Relaxed structures: Fd-3m Si(111) on R-3 ZnGeO3(0001)

7 cells of Si(111) on 4 of ZnGeO3(0001), with [12-3] along [1-210]; the film is strained by −2.3% and −2.3% in the plane and +1.2% along its normal. The learned potential PET-MAD placed the film on the substrate, for up to three pairs of terminations. DFT then relaxed up to 6 Å on each side of the interface, with the rest of the substrate held and the rest of the film rigid, and the same atoms of each slab alone.

The interface (Ge32H7O96Si112Zn32), relaxed in r2SCAN+rVV10:
279
Lattice="9.9309 0 0 -4.9655 8.6005 0 0 0 57.6" pbc="T T F"
Zn -2.481 4.299 7.08
Zn 2.484 4.299 7.08
Zn -4.964 8.6 7.08
Zn 0.002 8.6 7.08
O 1.858 0.025 7.357
O 6.823 0.025 7.357
O 4.014 1.595 7.356
O 8.979 1.595 7.356
O 1.576 2.681 7.359
O 6.542 2.681 7.359
O -0.625 4.325 7.357
O 4.341 4.325 7.357
O 1.531 5.895 7.356
O 6.497 5.895 7.356
O -0.906 6.981 7.359
O 4.059 6.981 7.359
Ge -0.001 2.866 8.316
Ge 4.965 2.866 8.316
Ge -2.483 7.166 8.316
Ge 2.482 7.166 8.316
Ge 2.482 1.433 8.474
Ge 7.448 1.433 8.474
Ge 0 5.733 8.474
Ge 4.965 5.733 8.474
O 0.867 1.595 9.466
O 5.832 1.595 9.466
O -1.532 2.75 9.468
O 3.433 2.75 9.468
O 0.666 4.253 9.468
O 5.631 4.253 9.468
O -1.616 5.896 9.466
O 3.349 5.896 9.466
O -4.015 7.05 9.468
O 0.95 7.05 9.468
O -1.817 8.553 9.468
O 3.148 8.553 9.468
Zn -2.482 4.299 10.288
Zn 2.483 4.299 10.288
Zn -4.965 8.599 10.288
Zn 0.001 8.599 10.288
Zn 0 2.867 11.182
Zn 4.966 2.867 11.182
Zn -2.483 7.167 11.182
Zn 2.483 7.167 11.182
O 1.509 0.121 11.97
O 6.474 0.121 11.97
O 4.107 1.246 11.97
O 9.072 1.246 11.97
O 1.833 2.933 11.97
O 6.798 2.933 11.97
O -0.974 4.421 11.97
O 3.991 4.421 11.97
O 1.624 5.546 11.97
O 6.589 5.546 11.97
O -0.65 7.234 11.97
O 4.316 7.234 11.97
Ge 2.483 1.433 12.878
Ge 7.448 1.433 12.878
Ge 0 5.734 12.878
Ge 4.965 5.734 12.878
Ge 0 0 13.175
Ge 4.965 0 13.175
Ge -2.483 4.3 13.175
Ge 2.483 4.3 13.175
O 3.342 0.187 14.084
O 8.307 0.187 14.084
O 0.974 1.313 14.084
O 5.94 1.313 14.084
O 3.132 2.8 14.084
O 8.098 2.8 14.084
O 0.859 4.487 14.084
O 5.824 4.487 14.084
O -1.509 5.613 14.084
O 3.457 5.613 14.084
O 0.65 7.101 14.084
O 5.615 7.101 14.084
Zn 0 2.867 14.861
Zn 4.965 2.867 14.861
Zn -2.483 7.167 14.861
Zn 2.483 7.167 14.861
Zn 2.483 1.433 15.788
Zn 7.448 1.433 15.788
Zn 0 5.734 15.788
Zn 4.965 5.734 15.788
O -0.65 1.5 16.565
O 4.316 1.5 16.565
O 1.509 2.988 16.565
O 6.474 2.988 16.565
O -0.859 4.113 16.565
O 4.107 4.113 16.565
O -3.133 5.8 16.565
O 1.833 5.8 16.565
O -0.974 7.288 16.565
O 3.991 7.288 16.565
O -3.342 8.413 16.565
O 1.624 8.413 16.565
Ge 0 0 17.474
Ge 4.965 0 17.474
Ge -2.483 4.3 17.474
Ge 2.483 4.3 17.474
Ge 0 2.867 17.771
Ge 4.965 2.867 17.771
Ge -2.483 7.167 17.771
Ge 2.483 7.167 17.771
O 0.65 1.367 18.679
O 5.615 1.367 18.679
O -1.624 3.054 18.679
O 3.342 3.054 18.679
O 0.974 4.179 18.679
O 5.94 4.179 18.679
O -1.833 5.667 18.679
O 3.132 5.667 18.679
O -4.107 7.354 18.679
O 0.859 7.354 18.679
O -1.509 8.48 18.679
O 3.457 8.48 18.679
Zn 2.482 1.428 19.408
Zn 4.991 5.698 19.36
Zn -0.036 5.764 19.428
Zn 7.444 1.436 19.47
Zn -2.376 4.306 20.435
Zn 2.512 4.363 20.398
Zn 4.952 8.536 20.422
Zn 5.037 0.073 20.465
O -3.32 5.939 21.035
O 1.859 0.094 21.053
O 8.937 1.537 21.086
O 4.044 1.66 21.084
O 1.605 2.745 21.054
O 6.606 2.716 21.125
O 4.376 4.462 21.081
O -0.692 6.968 21.107
O 6.849 0.039 21.271
O -0.462 4.411 21.314
O 4.027 6.996 21.435
O 1.812 5.614 21.827
Ge -0.044 2.771 22.001
Ge 4.986 2.936 22.109
Ge -2.382 7.269 22.107
Ge 2.502 1.526 22.217
Ge 5.196 5.79 22.192
Ge 7.426 1.5 22.385
Ge 0.065 5.861 22.494
Ge 2.514 7.308 22.486
O 3.182 0.097 23.112
O 0.914 1.753 23.143
O 3.401 2.868 23.135
O -3.941 7.102 23.149
O -1.536 2.862 23.174
O 5.605 4.354 23.175
O -1.567 5.985 23.204
O 5.828 1.694 23.26
O 0.905 7.239 23.34
O 8.201 0.143 23.397
Zn 2.545 4.42 23.751
Zn 0.205 0.098 24
Zn -2.498 4.404 24.017
Zn 4.868 0.183 24.097
O 0.621 4.494 24.133
O 3.309 6.193 24.129
Si 0.406 4.257 25.811
Si 3.307 6.507 25.821
Si 1.081 0.376 26.13
Si 6.87 5.297 26.102
Si -0.329 7.896 26.2
Si 3.925 2.871 26.316
Si 7.519 1.648 26.551
Si -0.213 2.162 26.781
Si 2.49 4.576 26.832
Si 5.37 6.912 26.848
Si 1.865 8.096 26.844
Si -0.973 5.792 26.892
Si 3.17 0.833 27.005
Si 6.062 3.342 26.979
Si -0.326 2.1 29.187
Si 2.505 4.525 29.224
Si -0.984 5.741 29.234
Si 5.342 6.916 29.204
Si 1.886 8.168 29.225
Si 3.191 0.836 29.324
Si 6.056 3.243 29.337
Si 8.959 0.017 30.044
Si 5.366 1.174 30.062
Si 1.788 2.493 30.073
Si -1.724 3.708 30.073
Si 4.626 4.908 30.073
Si 1.117 6.158 30.084
Si -2.459 7.347 30.052
Si 8.908 0.003 32.418
Si 5.362 1.231 32.418
Si 1.815 2.46 32.418
Si -1.732 3.688 32.418
Si 4.652 4.917 32.418
Si 1.106 6.146 32.418
Si -2.441 7.374 32.418
Si 1.105 0.412 33.24
Si 7.489 1.641 33.24
Si 3.943 2.869 33.24
Si 0.396 4.098 33.24
Si 6.78 5.327 33.24
Si 3.233 6.555 33.24
Si -0.313 7.784 33.24
Si 1.106 0.412 35.591
Si 7.49 1.641 35.591
Si 3.943 2.869 35.591
Si 0.396 4.098 35.591
Si 6.78 5.327 35.591
Si 3.234 6.555 35.591
Si -0.313 7.784 35.591
Si 3.233 0.822 36.413
Si -0.313 2.05 36.413
Si 6.071 3.279 36.413
Si 2.524 4.508 36.413
Si -1.023 5.736 36.413
Si 5.361 6.965 36.413
Si 1.815 8.193 36.413
Si 3.234 0.822 38.764
Si -0.313 2.05 38.764
Si 6.071 3.279 38.764
Si 2.524 4.508 38.764
Si -1.023 5.736 38.764
Si 5.362 6.965 38.764
Si 1.815 8.194 38.764
Si 8.908 0.003 39.586
Si 5.361 1.231 39.586
Si 1.815 2.46 39.586
Si -1.732 3.688 39.586
Si 4.652 4.917 39.586
Si 1.105 6.146 39.586
Si -2.442 7.374 39.586
Si 8.908 0.003 41.936
Si 5.362 1.231 41.936
Si 1.815 2.46 41.936
Si -1.732 3.688 41.936
Si 4.652 4.917 41.936
Si 1.106 6.146 41.936
Si -2.441 7.374 41.936
Si 1.105 0.412 42.759
Si 7.489 1.641 42.759
Si 3.943 2.869 42.759
Si 0.396 4.098 42.759
Si 6.78 5.327 42.759
Si 3.233 6.555 42.759
Si -0.313 7.784 42.759
Si 1.113 0.411 45.104
Si 7.497 1.64 45.104
Si 3.95 2.868 45.104
Si 0.404 4.097 45.104
Si 6.788 5.326 45.104
Si 3.241 6.554 45.104
Si -0.306 7.783 45.104
Si 3.241 0.819 45.921
Si -0.306 2.047 45.921
Si 6.078 3.276 45.921
Si 2.532 4.505 45.921
Si -1.015 5.733 45.921
Si 5.369 6.962 45.921
Si 1.822 8.191 45.921
Si 3.248 0.812 48.266
Si -0.298 2.041 48.266
Si 6.086 3.27 48.266
Si 2.539 4.498 48.266
Si -1.008 5.727 48.266
Si 5.377 6.956 48.266
Si 1.83 8.184 48.266
Si 5.377 1.222 49.063
Si 1.83 2.451 49.063
Si -1.717 3.68 49.063
Si 4.667 4.908 49.063
Si 1.12 6.137 49.063
Si -2.426 7.365 49.063
Si 3.958 8.594 49.063
H 5.38 1.222 50.558
H 1.834 2.45 50.558
H -1.713 3.679 50.558
H 4.671 4.907 50.558
H 1.124 6.136 50.558
H -2.422 7.365 50.558
H 3.962 8.593 50.558

The strained slab of Fd-3m Si(111) alone (H7Si112), relaxed in r2SCAN+rVV10:
119
Lattice="9.9309 0 0 -4.9655 8.6005 0 0 0 38.4" pbc="T T F"
Si 7.436 1.656 6.637
Si 6.787 5.284 6.665
Si 1.056 0.368 7.49
Si 3.257 6.603 7.549
Si 4.057 2.893 7.631
Si 0.322 4.053 7.569
Si -0.266 7.739 7.618
Si -0.517 1.967 7.834
Si 6.287 3.314 7.844
Si -1.212 5.691 7.899
Si 5.497 6.792 7.894
Si 1.894 8.385 7.905
Si 3.226 0.815 8.003
Si 2.513 4.513 8.018
Si -0.288 2.034 10.239
Si 6.106 3.26 10.225
Si -1.002 5.709 10.285
Si 5.377 6.946 10.268
Si 1.85 8.181 10.281
Si 3.279 0.787 10.38
Si 2.574 4.481 10.39
Si 5.418 1.23 11.123
Si 1.824 2.424 11.121
Si -1.707 3.66 11.113
Si 4.72 4.893 11.123
Si 1.124 6.14 11.107
Si -2.428 7.333 11.126
Si 3.978 8.592 11.107
Si 5.387 1.209 13.47
Si 1.84 2.437 13.47
Si -1.707 3.666 13.47
Si 4.678 4.895 13.47
Si 1.131 6.123 13.47
Si -2.416 7.352 13.47
Si 3.968 8.581 13.47
Si 1.131 0.39 14.293
Si 7.515 1.618 14.293
Si 3.968 2.847 14.293
Si 0.421 4.075 14.293
Si 6.805 5.304 14.293
Si 3.259 6.533 14.293
Si -0.288 7.761 14.293
Si 1.131 0.39 16.643
Si 7.515 1.618 16.643
Si 3.968 2.847 16.643
Si 0.421 4.076 16.643
Si 6.806 5.304 16.643
Si 3.259 6.533 16.643
Si -0.288 7.761 16.643
Si 3.259 0.799 17.465
Si -0.288 2.028 17.465
Si 6.096 3.256 17.465
Si 2.549 4.485 17.465
Si -0.998 5.714 17.465
Si 5.387 6.942 17.465
Si 1.84 8.171 17.465
Si 3.259 0.799 19.816
Si -0.288 2.028 19.816
Si 6.096 3.256 19.816
Si 2.55 4.485 19.816
Si -0.997 5.714 19.816
Si 5.387 6.942 19.816
Si 1.84 8.171 19.816
Si 5.387 1.209 20.638
Si 1.84 2.437 20.638
Si -1.707 3.666 20.638
Si 4.677 4.894 20.638
Si 1.131 6.123 20.638
Si -2.416 7.352 20.638
Si 3.968 8.581 20.638
Si 5.387 1.209 22.988
Si 1.84 2.437 22.988
Si -1.707 3.666 22.988
Si 4.678 4.895 22.988
Si 1.131 6.123 22.988
Si -2.416 7.352 22.988
Si 3.968 8.581 22.988
Si 1.131 0.39 23.811
Si 7.515 1.618 23.811
Si 3.968 2.847 23.811
Si 0.421 4.075 23.811
Si 6.805 5.304 23.811
Si 3.259 6.533 23.811
Si -0.288 7.761 23.811
Si 1.138 0.389 26.156
Si 7.522 1.617 26.156
Si 3.976 2.846 26.156
Si 0.429 4.074 26.156
Si 6.813 5.303 26.156
Si 3.266 6.532 26.156
Si -0.281 7.76 26.156
Si 3.266 0.796 26.973
Si -0.281 2.025 26.973
Si 6.104 3.253 26.973
Si 2.557 4.482 26.973
Si -0.99 5.711 26.973
Si 5.394 6.939 26.973
Si 1.847 8.168 26.973
Si 3.274 0.79 29.318
Si -0.273 2.018 29.318
Si 6.111 3.247 29.318
Si 2.564 4.476 29.318
Si -0.982 5.704 29.318
Si 5.402 6.933 29.318
Si 1.855 8.162 29.318
Si 5.402 1.2 30.115
Si 1.855 2.429 30.115
Si -1.692 3.657 30.115
Si 4.692 4.886 30.115
Si 1.146 6.114 30.115
Si -2.401 7.343 30.115
Si 3.983 8.572 30.115
H 5.406 1.199 31.61
H 1.859 2.428 31.61
H -1.688 3.656 31.61
H 4.696 4.885 31.61
H 1.15 6.114 31.61
H -2.397 7.342 31.61
H 3.987 8.571 31.61
